Relaxed structures from a DFT study of the aqueous cleavage of the Si-C bond of Si(CH3)3-CH3 (a cluster model of a low-k organosilicate) by F⁻; 3 further explicit waters

They can include metastable forms and fragments. Learned potentials proposed many of the starting structures.

The reactants' complex (4 C, 1 F, 18 H, 3 O and 1 Si atoms, charge -1, singlet), relaxed in B3LYP-D4 in a continuum of water:
27
pbc="F F F"
C 1.703 0.685 -0.49
Si 0.575 0.607 1.008
C 0.263 -1.186 1.47
C 1.393 1.488 2.451
C -1.057 1.446 0.611
F -1.334 -1.422 -2.388
O -0.976 1.03 -3.138
O -3.009 -1.633 -0.423
O 0.879 -2.685 -1.931
H 1.247 0.179 -1.356
H 2.671 0.197 -0.283
H 1.906 1.731 -0.779
H -0.397 -1.258 2.351
H -0.218 -1.73 0.641
H 1.207 -1.704 1.711
H 1.59 2.546 2.209
H 0.751 1.461 3.347
H 2.356 1.016 2.71
H -1.562 0.948 -0.232
H -1.738 1.419 1.478
H -0.9 2.503 0.336
H -0.694 1.506 -2.344
H -1.109 0.089 -2.832
H -2.35 -1.543 -1.168
H -2.537 -1.311 0.358
H 1.311 -2.194 -1.218
H 0.029 -2.187 -2.097

The products' complex (4 C, 1 F, 18 H, 3 O and 1 Si atoms, charge -1, singlet), relaxed in B3LYP-D4 in a continuum of water:
27
pbc="F F F"
C 0.419 -0.823 3.415
Si -0.158 -0.389 1.706
C -0.728 1.371 1.567
C -1.376 -1.609 1.022
C -1.448 0.882 -2.248
F 1.19 -0.504 0.734
O 2.187 1.672 -1.047
O 2 0.354 -3.279
O 1.445 -1.799 -1.926
H -0.427 -0.769 4.12
H 1.197 -0.123 3.762
H 0.827 -1.846 3.451
H -1.618 1.526 2.201
H -0.999 1.622 0.53
H 0.056 2.069 1.904
H -1.639 -1.366 -0.019
H -2.301 -1.59 1.623
H -0.971 -2.634 1.052
H -2.456 0.965 -1.815
H -1.524 0.69 -3.328
H -0.909 0.056 -1.766
H 1.86 1.042 -0.387
H 2.098 1.174 -1.936
H -0.898 1.819 -2.08
H 1.209 0.638 -3.758
H 1.318 -1.469 -1.023
H 1.645 -0.959 -2.475

A reactant or product on its own (4 C, 12 H and 1 Si atoms, singlet), relaxed in B3LYP-D4 in a continuum of water:
17
pbc="F F F"
C 1.409 -1.041 0.678
Si -0.001 -0.001 0.001
C -1.57 -1.031 -0.063
C 0.432 0.585 -1.73
C -0.271 1.486 1.117
H 1.181 -1.404 1.695
H 1.596 -1.921 0.039
H 2.342 -0.455 0.729
H -1.852 -1.39 0.941
H -1.439 -1.913 -0.713
H -2.413 -0.441 -0.46
H 0.614 -0.27 -2.403
H -0.386 1.187 -2.162
H 1.342 1.208 -1.723
H 0.635 2.114 1.165
H -1.098 2.115 0.747
H -0.519 1.171 2.144

A reactant or product on its own (3 C, 1 F, 9 H and 1 Si atoms, singlet), relaxed in B3LYP-D4 in a continuum of water:
14
pbc="F F F"
C -1.505 -0.469 0.842
Si -0.194 0.165 -0.311
C 0.823 1.523 0.447
C 0.851 -1.198 -1.018
F -0.992 0.848 -1.589
H -1.035 -0.939 1.723
H -2.137 -1.227 0.35
H -2.153 0.348 1.198
H 1.385 1.133 1.312
H 0.185 2.349 0.799
H 1.55 1.927 -0.277
H 1.574 -0.806 -1.752
H 1.418 -1.693 -0.212
H 0.229 -1.961 -1.514
